Relaxed surfaces of Sr2Nb7O10 (I4/mmm)

Miller indices refer to the conventional cell with roughly a = 4.2 Å, c = 29.2 Å. A slab's termination, or an adsorbate's site, needn't be the most stable one. Unless it was free, the lattice is the bulk crystal's, which may come from another functional.

A (100) slab (35 Nb, 50 O and 10 Sr atoms), relaxed in r2SCAN:
95
Lattice="4.1826 0 0 0 29.0689 0 0 0 23.7652" pbc="T T F"
O 2.091 0 7.291
O 2.091 4.196 7.625
O 2.091 24.873 7.625
Nb 0 0 7.712
Nb 2.091 2.103 7.748
O 2.091 10.33 7.743
O 0 12.407 7.68
O 2.091 14.534 7.686
O 0 16.662 7.68
O 2.091 18.739 7.743
Nb 2.091 26.966 7.748
Nb 0 4.191 7.826
Nb 2.091 12.408 7.786
Nb 2.091 16.661 7.786
Nb 0 24.878 7.826
Sr 0 8.599 8.031
Sr 0 20.47 8.031
O 0 6.186 8.083
O 0 22.882 8.083
O 0 0 9.748
Nb 0 2.104 9.72
O 2.091 8.348 9.719
Nb 0 12.429 9.729
Nb 2.091 14.534 9.704
Nb 0 16.64 9.729
O 2.091 20.721 9.719
Nb 0 26.965 9.72
O 2.091 2.034 9.773
O 0 4.187 9.801
Sr 2.091 5.974 9.79
Nb 2.091 10.463 9.771
O 0 14.534 9.832
Nb 2.091 18.606 9.771
Sr 2.091 23.095 9.79
O 0 24.881 9.801
O 2.091 27.035 9.773
O 0 10.321 9.858
O 0 18.748 9.858
Nb 0 0 11.883
O 2.091 0 11.883
Nb 2.091 2.117 11.883
Nb 0 4.136 11.883
O 2.091 4.228 11.883
O 0 6.203 11.883
Sr 0 8.635 11.883
O 2.091 10.312 11.883
Nb 2.091 12.435 11.883
O 0 12.485 11.883
O 2.091 14.534 11.883
O 0 16.584 11.883
Nb 2.091 16.634 11.883
O 2.091 18.757 11.883
Sr 0 20.434 11.883
O 0 22.866 11.883
O 2.091 24.841 11.883
Nb 0 24.933 11.883
Nb 2.091 26.952 11.883
O 0 10.321 13.907
O 0 14.534 13.934
O 0 18.748 13.907
O 0 0 14.017
O 2.091 2.034 13.992
Nb 0 2.104 14.045
O 0 4.187 13.964
Sr 2.091 5.974 13.976
O 2.091 8.348 14.046
Nb 2.091 10.463 13.994
Nb 0 12.429 14.037
Nb 0 16.64 14.037
Nb 2.091 18.606 13.994
O 2.091 20.721 14.046
Sr 2.091 23.095 13.976
O 0 24.881 13.964
Nb 0 26.965 14.045
O 2.091 27.035 13.992
Nb 2.091 14.534 14.061
O 0 6.186 15.682
Sr 0 8.599 15.734
Sr 0 20.47 15.734
O 0 22.882 15.682
Nb 0 4.191 15.939
Nb 0 24.878 15.939
Nb 2.091 2.103 16.017
O 2.091 10.33 16.022
Nb 2.091 12.408 15.98
Nb 2.091 16.661 15.98
O 2.091 18.739 16.022
Nb 2.091 26.966 16.017
Nb 0 0 16.053
O 2.091 4.196 16.14
O 0 12.407 16.085
O 2.091 14.534 16.079
O 0 16.662 16.085
O 2.091 24.873 16.14
O 2.091 0 16.474

A (001) slab (14 Nb, 20 O and 4 Sr atoms), relaxed in r2SCAN:
38
Lattice="5.9151 0 0 0 5.9151 0 0 0 27.8253" pbc="T T F"
O 0.219 0.21 7.711
O 2.745 2.735 7.711
Sr 2.799 0.156 7.975
Sr 0.165 2.79 7.975
O 4.439 1.473 9.636
O 1.482 4.43 9.636
O 4.439 4.43 9.576
O 1.482 1.473 9.725
Nb 2.968 2.959 9.73
Nb 5.911 5.902 9.73
Nb 4.439 4.43 11.749
Nb 1.482 1.473 11.79
Nb 4.439 1.473 11.76
O 0.001 2.954 11.827
Nb 1.482 4.43 11.76
O 2.963 5.907 11.827
O 1.482 1.473 13.896
O 4.439 1.473 13.896
Nb 2.965 2.956 13.896
O 1.482 4.43 13.896
O 4.439 4.43 13.896
Nb 5.914 5.905 13.896
Nb 1.482 1.473 16.002
Nb 4.439 1.473 16.032
O 0.001 2.954 15.966
Nb 1.482 4.43 16.032
Nb 4.439 4.43 16.043
O 2.963 5.907 15.966
O 1.482 1.473 18.067
Nb 2.968 2.959 18.062
Nb 5.911 5.902 18.062
O 4.439 1.473 18.157
O 1.482 4.43 18.157
O 4.439 4.43 18.216
Sr 2.799 0.156 19.817
Sr 0.165 2.79 19.817
O 0.219 0.21 20.082
O 2.745 2.735 20.082

A (114) slab (28 Nb, 40 O and 8 Sr atoms), relaxed in r2SCAN:
76
Lattice="5.9151 0 0 2.9575 15.692 0 0 0 26.3575" pbc="T T F"
O 5.916 1.403 7.694
Nb 2.996 5.065 8.116
O 5.94 13.611 8.348
O 3.394 6.948 8.352
Nb 1.45 2.648 8.541
Nb 4.448 2.718 8.516
Sr 5.836 6.621 8.941
O 4.487 11.149 9.041
O 7.435 11.175 9.02
Nb 0.016 0.033 9.145
O 1.571 4.626 9.379
O 4.343 4.597 9.493
Sr 2.964 9.242 9.537
Nb 4.533 13.06 9.564
Nb 7.348 13.069 9.564
O 2.992 1.944 9.747
O 6.127 8.701 9.836
Nb 5.971 10.676 10.272
O 4.462 15.082 10.4
O 7.411 15.092 10.402
Nb 5.952 3.823 10.617
O 2.991 12.634 11.036
Nb 1.445 1.384 11.108
Nb 4.514 1.391 11.121
O 5.988 5.752 11.446
Sr 2.96 5.442 11.55
O 4.458 10.073 11.657
O 7.457 10.112 11.685
Nb 5.94 14.511 11.742
O 1.518 3.304 11.999
O 4.474 3.315 12.006
O 2.978 7.699 12.355
Sr 5.984 7.982 12.367
Nb 4.475 12.06 12.365
Nb 7.424 12.082 12.367
O 5.948 0.791 12.544
Nb 3.002 9.675 13.052
O 4.464 14.01 13.176
O 7.421 14.029 13.182
Nb 3.002 2.672 13.306
O 5.948 11.556 13.813
Nb 1.509 0.266 13.99
Nb 4.475 0.288 13.992
Sr 5.984 4.365 13.99
O 2.978 4.649 14.003
O 4.474 9.032 14.352
O 7.433 9.043 14.358
Nb 2.983 13.529 14.616
O 1.542 2.236 14.673
O 4.458 2.275 14.701
Sr 2.96 6.905 14.807
O 5.988 6.595 14.912
Nb 4.514 10.957 15.236
Nb 7.36 10.963 15.25
O 5.948 15.406 15.321
Nb 5.952 8.524 15.74
O 4.454 12.947 15.956
O 7.42 12.957 15.957
Nb 5.971 1.671 16.086
O 6.127 3.646 16.522
O 2.992 10.404 16.611
Sr 2.964 3.105 16.82
Nb 4.391 14.97 16.794
Nb 7.49 14.979 16.794
O 4.343 7.75 16.865
O 1.571 7.722 16.978
Nb 5.931 12.315 17.213
O 1.52 1.173 17.337
O 4.487 1.198 17.317
Sr 5.836 5.727 17.417
Nb 4.448 9.629 17.842
Nb 7.365 9.699 17.817
O 3.394 5.4 18.005
O 2.982 14.429 18.01
Nb 2.996 7.283 18.241
O 5.916 10.945 18.664

A (101) slab (21 Nb, 30 O and 6 Sr atoms), relaxed in r2SCAN with the first 21 atoms held:
57
Lattice="4.1826 0 0 -2.0913 14.6841 0 0 0 27.4821" pbc="T T F"
Sr 2.091 4.996 11.502
O 2.091 7.343 11.84
O 0 9.293 12.12
Nb 2.091 9.385 12.134
Nb 0 11.38 12.421
O 0 13.493 12.725
Nb 2.091 13.493 12.725
Nb 2.091 0.921 13.029
Nb 0 2.916 13.316
O 2.091 3.008 13.329
O 0 4.958 13.61
Sr 0 7.305 13.947
O 2.091 8.995 14.19
Nb 2.091 11.082 14.491
O 0 11.154 14.501
O 2.091 13.195 14.795
Nb 0 0.624 15.099
O 2.091 0.552 15.088
O 0 2.711 15.399
Sr 2.091 4.401 15.642
O 2.091 6.748 15.98
O 0 10.103 7.713
Nb 2.091 9.936 8.078
O 0 14.185 8.116
O 2.091 8.067 8.151
Nb 0 12.07 8.34
Nb 2.091 14.094 8.559
Nb 2.091 1.465 8.926
O 2.091 3.544 9.052
Nb 0 3.5 9.282
Sr 0 7.7 9.667
O 0 5.38 9.875
O 2.091 9.686 10.06
Nb 2.091 11.733 10.246
O 0 11.793 10.343
O 2.091 13.808 10.592
O 2.091 1.126 10.918
Nb 0 1.197 10.856
O 0 3.227 11.247
O 0 8.723 16.202
Nb 2.091 8.837 16.295
Nb 0 10.785 16.642
O 0 12.897 16.823
Nb 2.091 12.875 16.969
Nb 2.091 0.283 17.238
O 2.091 2.395 17.425
Nb 0 2.256 17.458
O 0 4.374 17.907
Sr 0 6.826 17.876
O 2.091 8.419 18.283
Nb 2.091 10.482 18.544
O 0 10.466 18.658
O 2.091 12.583 18.961
Nb 2.091 14.678 19.144
O 2.091 0.03 19.272
O 0 2.056 19.516
Sr 2.091 3.475 19.592

A (116) slab (35 Nb, 50 O and 10 Sr atoms), relaxed in r2SCAN:
95
Lattice="5.9151 0 0 0 17.0286 0 0 0 28.0217" pbc="T T F"
O 0.036 1.579 7.815
O 2.999 15.059 7.913
O 1.52 12.579 8.206
O 4.469 12.553 8.234
O 2.791 10.046 8.643
Sr 0.125 10.597 8.558
Nb 4.465 2.693 8.827
Nb 2.983 5.049 8.767
Nb 1.482 2.687 8.861
Nb 1.561 14.397 9.027
Nb 4.441 14.418 9.03
Nb 0.03 17.011 9.019
Nb 2.998 11.827 9.263
O 3.256 6.746 9.727
O 2.992 1.763 9.938
O 4.375 4.379 10.04
O 1.566 4.467 10.027
Sr 5.822 6.489 9.96
O 1.513 16.217 10.179
O 4.477 16.21 10.191
O 0.034 13.677 10.397
O 4.502 11.054 10.609
O 1.474 11.115 10.653
O 0.156 8.638 10.786
Sr 2.909 8.872 10.876
Nb 0.036 3.49 11.09
Nb 1.462 1.04 11.208
Nb 4.523 1.038 11.204
Nb 2.992 15.4 11.387
Nb 1.506 12.922 11.644
Nb 4.477 12.9 11.646
Nb 0.031 10.397 11.936
Sr 3.008 5.005 12.211
O 5.914 5.295 12.24
O 1.518 2.797 12.394
O 4.472 2.788 12.399
O 0.033 0.208 12.509
O 1.519 14.73 12.743
O 4.468 14.72 12.738
O 2.991 12.171 12.956
O 1.508 9.536 13.116
O 4.472 9.521 13.104
O 2.965 7.066 13.431
Nb 2.992 1.966 13.589
Sr 0.052 7.319 13.558
Nb 1.508 16.543 13.833
Nb 4.473 16.542 13.836
Nb 0.036 13.947 14.011
Nb 1.508 11.35 14.189
Nb 4.473 11.351 14.186
Nb 2.992 8.898 14.433
Sr 0.052 3.546 14.464
O 2.965 3.799 14.591
O 1.508 1.329 14.905
O 4.472 1.344 14.918
O 2.991 15.722 15.065
O 1.519 13.164 15.279
O 4.468 13.174 15.284
O 0.033 10.657 15.513
O 1.518 8.068 15.628
O 4.472 8.076 15.623
O 5.914 5.57 15.782
Sr 3.008 5.86 15.811
Nb 0.031 0.468 16.086
Nb 1.506 14.971 16.378
Nb 4.477 14.994 16.376
Nb 2.992 12.494 16.634
Nb 1.462 9.824 16.814
Nb 4.523 9.826 16.818
Nb 0.036 7.375 16.932
Sr 2.909 1.993 17.146
O 0.156 2.227 17.236
O 1.474 16.778 17.368
O 4.502 16.839 17.413
O 0.034 14.216 17.625
O 1.513 11.677 17.843
O 4.477 11.683 17.83
O 1.566 6.397 17.995
O 4.375 6.486 17.982
Sr 5.822 4.376 18.062
O 2.992 9.102 18.084
O 3.256 4.118 18.295
Nb 2.998 16.067 18.758
Nb 0.03 10.883 19.003
Nb 1.561 13.497 18.995
Nb 4.441 13.475 18.992
Nb 1.482 8.178 19.161
Nb 4.465 8.171 19.195
Nb 2.983 5.815 19.254
O 2.791 0.819 19.378
Sr 0.125 0.268 19.464
O 1.52 15.314 19.816
O 4.469 15.341 19.788
O 2.999 12.835 20.108
O 0.036 9.286 20.207

A (103) slab (21 Nb, 30 O and 6 Sr atoms), relaxed in r2SCAN with the first 26 atoms held:
57
Lattice="4.1826 0 0 -2.0913 15.8307 0 0 0 29.1439" pbc="T T F"
O 2.091 10.029 12.082
O 0 5.305 12.321
Nb 2.091 5.39 12.357
O 0 0.731 12.624
O 0 11.922 12.899
Nb 2.091 11.989 12.928
Nb 0 7.241 13.156
Sr 0 2.908 13.564
O 2.091 13.925 13.764
O 0 9.2 14.002
Nb 2.091 9.2 14.002
O 2.091 4.476 14.241
Sr 0 15.492 14.44
Nb 0 11.16 14.848
Nb 2.091 6.412 15.076
O 0 6.478 15.105
O 2.091 1.839 15.38
Nb 2.091 13.011 15.647
O 0 13.096 15.684
O 2.091 8.372 15.922
O 0 3.647 16.161
Nb 2.091 3.732 16.198
O 2.091 14.904 16.464
O 0 10.265 16.739
Nb 2.091 10.331 16.768
Nb 0 5.583 16.996
O 2.091 5.123 8.163
O 0 7.073 8.442
Nb 2.091 7.013 8.605
Sr 0 4.652 9.433
Nb 0 8.944 9.392
O 0 11.036 9.789
Nb 2.091 10.841 10.195
O 2.091 6.214 10.439
Sr 2.091 1.225 11.009
Nb 0 12.739 11.033
Nb 2.091 8.137 11.175
O 0 8.167 11.259
O 2.091 3.442 11.628
O 0 14.7 11.744
Nb 2.091 14.496 11.78
Sr 0 1.423 17.19
O 2.091 12.203 17.538
O 0 7.542 17.774
Nb 2.091 7.537 17.907
O 2.091 2.798 18.024
Sr 0 13.685 18.318
Nb 0 9.443 18.735
Nb 2.091 4.749 18.769
O 0 4.722 18.87
O 0 11.441 19.427
O 2.091 6.621 19.734
Nb 2.091 11.518 19.694
O 2.091 13.405 19.797
Nb 2.091 8.547 20.446
O 0 8.56 20.554
O 2.091 10.447 21.199

A (112) slab (28 Nb, 40 O and 8 Sr atoms), relaxed in r2SCAN with the first 30 atoms held:
76
Lattice="5.9151 0 0 0 14.8323 0 0 0 26.8007" pbc="T T F"
O 0 4.908 11.234
O 1.479 13.358 11.444
O 4.436 13.358 11.444
O 2.958 6.975 11.654
Sr 0 7.232 11.707
Nb 1.479 0.617 11.87
Nb 4.436 0.617 11.87
Nb 2.958 8.996 12.066
O 1.479 2.683 12.29
O 4.436 2.683 12.29
O 0 11.043 12.482
Nb 2.958 13.063 12.893
O 0 0.251 13.304
O 1.479 8.61 13.496
O 4.436 8.61 13.496
Nb 2.958 2.298 13.721
Nb 1.479 10.677 13.917
Nb 4.436 10.677 13.917
Sr 0 4.062 14.08
O 2.958 4.319 14.132
O 1.479 12.768 14.342
O 4.436 12.768 14.342
O 0 6.385 14.553
Sr 2.958 6.642 14.605
Nb 1.479 0.028 14.768
Nb 4.436 0.028 14.768
Nb 0 8.407 14.964
O 1.479 2.094 15.188
O 4.436 2.094 15.188
O 2.958 10.453 15.38
O 1.469 9.93 7.785
O 4.446 9.93 7.785
O 2.958 5.392 7.992
Nb 2.958 3.486 8.196
Nb 1.504 11.864 8.233
Nb 4.411 11.864 8.233
O 1.436 13.988 8.438
O 4.479 13.988 8.438
Sr 0 5.273 8.633
Sr 2.958 8.043 8.666
Nb 1.506 1.089 8.926
Nb 4.409 1.089 8.926
O 0 7.539 8.998
Nb 0 9.607 9.1
O 1.516 3.278 9.478
O 4.399 3.278 9.478
O 2.958 11.667 9.628
Nb 0 13.624 9.923
O 2.958 0.864 10.407
O 1.516 9.224 10.596
O 4.399 9.224 10.596
Nb 0 2.821 10.819
Nb 1.424 11.282 10.981
Nb 4.491 11.282 10.981
Sr 2.958 4.626 11.416
Nb 0 12.562 15.819
O 2.958 14.526 16.197
O 1.468 7.983 16.389
O 4.447 7.983 16.389
Nb 0 1.749 16.662
O 0 3.762 16.735
Nb 1.468 10.052 16.892
Nb 4.447 10.052 16.892
Sr 2.958 3.312 17.023
Sr 0 5.993 17.15
O 1.481 12.166 17.233
O 4.434 12.166 17.233
O 2.958 5.868 17.423
Nb 2.958 7.865 17.714
Nb 1.436 14.287 17.75
Nb 4.479 14.287 17.75
O 1.475 1.438 17.928
O 4.44 1.438 17.928
O 0 9.879 18.156
Nb 2.958 11.968 18.525
O 0 13.98 19.022
